Relaxed structures from a DFT study of one Ru atom on free-standing monolayer h-BN with a six-atom hole (one ring)

They can include metastable forms and reference structures, such as a clean host or a free molecule. Learned potentials proposed many of the starting structures, and made any amorphous part.

A slab (B33N33Ru), relaxed in r2SCAN+rVV10:
67
Lattice="14.9964 0 0 -7.4982 12.9873 0 0 0 14" pbc="T T F"
N 3.73 0.681 0.036
N 6.253 0.693 0.037
N 8.768 0.695 0.039
N 11.28 0.683 0.041
B 5.009 1.413 0.035
B 7.507 1.413 0.035
B 9.99 1.423 0.037
B 2.614 1.501 0.034
B 12.243 1.612 0.035
N 0.025 2.819 0.033
N 2.504 2.875 0.033
N 5.008 2.855 0.032
N 7.514 2.855 0.03
N 10.021 2.863 0.03
N 12.54 2.91 0.03
B -1.128 3.585 0.031
B 1.204 3.569 0.033
B 3.771 3.601 0.032
B 6.263 3.581 0.029
B 8.759 3.585 0.028
B 11.251 3.625 0.028
N -1.211 5.043 0.03
N 1.275 5.038 0.033
N 3.774 5.036 0.032
N 6.269 5.019 0.026
N 8.773 5.019 0.024
N 11.278 5.04 0.025
B 7.519 5.741 0.024
B -2.453 5.762 0.028
B 0.036 5.769 0.033
B 2.519 5.763 0.034
B 5.025 5.76 0.029
B 10.022 5.751 0.024
N -2.468 7.204 0.03
N 0.035 7.216 0.035
N 2.54 7.212 0.035
N 5.037 7.201 0.029
N 7.528 7.174 0.022
N 10.032 7.179 0.024
B -3.723 7.921 0.028
B -1.216 7.93 0.034
B 1.289 7.933 0.037
B 3.796 7.942 0.034
B 6.291 7.921 0.026
B 8.779 7.886 0.023
N 8.788 9.311 0.025
N -3.735 9.365 0.032
N -1.225 9.374 0.038
N 1.293 9.377 0.04
N 3.818 9.388 0.036
N 6.313 9.363 0.027
B -5 10.091 0.031
B -2.489 10.084 0.037
B 0.034 10.085 0.04
B 2.56 10.089 0.04
B 5.09 10.146 0.034
B 7.573 10.055 0.026
N -5.119 11.529 0.034
N -2.529 11.528 0.039
N 0.024 11.531 0.042
N 2.576 11.534 0.042
N 5.177 11.576 0.037
Ru 7.77 12.098 0.036
B -3.842 12.206 0.037
B -1.255 12.233 0.039
B 1.3 12.23 0.041
B 3.901 12.191 0.04

A slab (B33N33Ru), relaxed in r2SCAN+rVV10:
67
Lattice="14.9964 0 0 -7.4982 12.9873 0 0 0 14" pbc="T T F"
Ru 14.365 0.636 0.03
N 3.751 0.692 0.021
N 6.256 0.711 0.013
N 8.762 0.723 0.012
N 11.273 0.747 0.013
B 5.013 1.426 0.015
B 7.508 1.433 0.009
B 10.013 1.449 0.009
B 2.617 1.475 0.022
B 12.502 1.492 0.012
N -0.064 2.749 0.027
N 2.463 2.851 0.022
N 4.985 2.871 0.012
N 7.489 2.881 0.005
N 9.985 2.893 0.003
N 12.466 2.916 0.009
B 1.159 3.517 0.028
B -1.25 3.571 0.02
B 3.737 3.592 0.018
B 6.241 3.595 0.008
B 8.739 3.602 0.002
B 11.228 3.621 0.005
N -1.247 5.03 0.023
N 1.229 4.994 0.031
N 3.735 5.03 0.022
N 6.238 5.041 0.009
N 8.741 5.049 0.002
N 11.242 5.059 0.007
B 2.476 5.745 0.029
B -2.491 5.763 0.015
B -0.002 5.751 0.028
B 4.985 5.756 0.018
B 7.493 5.755 0.007
B 10 5.765 0.005
N -2.485 7.209 0.016
N 0.016 7.2 0.027
N 2.508 7.204 0.032
N 4.994 7.207 0.025
N 7.499 7.208 0.013
N 10.012 7.208 0.009
B -3.726 7.943 0.015
B -1.23 7.93 0.022
B 1.261 7.935 0.03
B 6.236 7.902 0.022
B 8.773 7.892 0.014
B 3.752 7.959 0.031
N -3.727 9.378 0.02
N -1.223 9.371 0.021
N 1.278 9.38 0.028
N 3.787 9.413 0.033
N 6.241 9.389 0.031
N 8.799 9.366 0.024
B 7.527 9.758 0.028
B -2.475 10.095 0.021
B 0.025 10.098 0.023
B 2.528 10.121 0.03
B -4.949 10.179 0.025
B 5.018 10.232 0.032
N -2.489 11.533 0.022
N 0.026 11.541 0.02
N -5.035 11.56 0.03
N 2.55 11.56 0.025
N 5.124 11.644 0.03
B -3.796 12.206 0.025
B -1.239 12.248 0.018
B 1.286 12.264 0.019
B 3.842 12.284 0.023

A slab (B33N33Ru), relaxed in r2SCAN+rVV10:
67
Lattice="14.9964 0 0 -7.4982 12.9873 0 0 0 14" pbc="T T F"
N 3.733 0.705 7.005
N 6.245 0.717 7.005
N 8.76 0.715 6.999
N 11.283 0.703 6.994
B 5.022 1.444 7.008
B 7.506 1.434 7.003
B 10.004 1.435 6.996
B 12.399 1.522 6.993
B 2.77 1.634 7.006
N -0.008 2.841 6.999
N 2.473 2.932 7.008
N 4.992 2.885 7.01
N 7.499 2.877 7.005
N 10.005 2.877 6.997
N 12.508 2.896 6.993
B -1.188 3.591 6.996
B 1.145 3.607 7.004
B 3.762 3.647 7.01
B 6.253 3.606 7.008
B 8.75 3.602 7.001
B 11.242 3.623 6.994
N 6.24 5.041 7.006
N 8.744 5.041 7
N -1.258 5.06 6.997
N 1.227 5.065 7.004
N 3.735 5.062 7.009
N 11.239 5.058 6.995
B -2.502 5.785 6.996
B -0.02 5.791 7
B 2.469 5.783 7.005
B 4.991 5.773 7.005
B 7.494 5.762 7.001
B 9.988 5.781 6.996
N -2.523 7.234 6.996
N -0.019 7.238 7
N 2.484 7.225 7.001
N 4.981 7.201 7
N 7.485 7.196 6.996
N 9.976 7.222 6.994
B 3.739 7.943 6.998
B 6.234 7.908 6.995
B 8.722 7.942 6.993
B -3.779 7.964 6.994
B -1.272 7.955 6.998
B 1.233 7.952 6.999
N 6.225 9.333 6.99
N -3.801 9.41 6.994
N -1.277 9.399 6.997
N 1.241 9.396 6.996
N 3.752 9.387 6.993
N 8.7 9.385 6.991
B -2.544 10.111 6.996
B -0.017 10.107 6.997
B 2.505 10.105 6.994
B 5.017 10.114 6.991
B 7.44 10.077 6.99
B -5.074 10.168 6.993
N 2.546 11.55 6.993
N -5.16 11.598 6.995
N -2.56 11.556 6.999
N -0.008 11.552 6.998
N 5.136 11.552 6.993
Ru 7.248 12.119 6.994
B -3.884 12.213 6.999
B 3.859 12.228 6.993
B -1.284 12.252 7.001
B 1.272 12.254 6.996

A slab (B33N33Ru), relaxed in r2SCAN+rVV10:
67
Lattice="14.9964 0 0 -7.4982 12.9873 0 0 0 14" pbc="T T F"
Ru 14.116 0.227 6.995
N 3.773 0.691 7.006
N 6.249 0.72 7.001
N 8.725 0.728 6.997
N 11.193 0.74 6.992
B 12.445 1.42 6.993
B 5.037 1.45 7.003
B 7.492 1.451 6.999
B 9.963 1.46 6.995
B 2.798 1.597 7.004
N -0.036 2.735 6.997
N 2.475 2.896 7.002
N 4.992 2.896 7.002
N 7.483 2.899 6.999
N 9.972 2.9 6.996
N 12.476 2.857 6.994
B -1.231 3.525 6.996
B 1.134 3.533 6.999
B 3.76 3.643 7.001
B 6.248 3.628 7
B 8.735 3.624 6.998
B 11.237 3.598 6.996
N -1.252 5.006 6.997
N 1.227 5.008 6.999
N 11.24 5.044 6.998
N 3.741 5.066 7
N 6.238 5.071 7
N 8.735 5.068 6.999
B -2.493 5.748 6.998
B -0.016 5.744 6.998
B 2.468 5.765 7
B 4.993 5.799 7
B 7.493 5.792 7
B 9.999 5.775 6.999
N -2.497 7.201 7
N 0.001 7.198 6.999
N 2.5 7.22 6.999
N 4.997 7.244 6.999
N 7.491 7.242 7.001
N 9.997 7.22 7.001
B -3.742 7.944 7.002
B -1.247 7.923 7
B 1.244 7.934 6.999
B 8.756 7.94 7.002
B 3.748 7.977 6.999
B 6.243 7.962 7
N -3.748 9.383 7.004
N -1.242 9.368 7.002
N 1.257 9.38 6.999
N 3.775 9.433 6.997
N 6.248 9.435 6.998
N 8.76 9.4 7.005
B 7.515 9.993 7.002
B -2.496 10.09 7.003
B 0.002 10.095 7
B 2.504 10.12 6.997
B -4.985 10.179 7.006
B 5.019 10.23 6.996
N -2.501 11.533 7.004
N -0.001 11.541 7
N -5.045 11.575 7.007
N 2.505 11.558 6.996
N 5.071 11.675 6.994
B -3.805 12.191 7.006
B -1.258 12.249 7.001
B 1.248 12.269 6.997
B 3.766 12.291 6.994
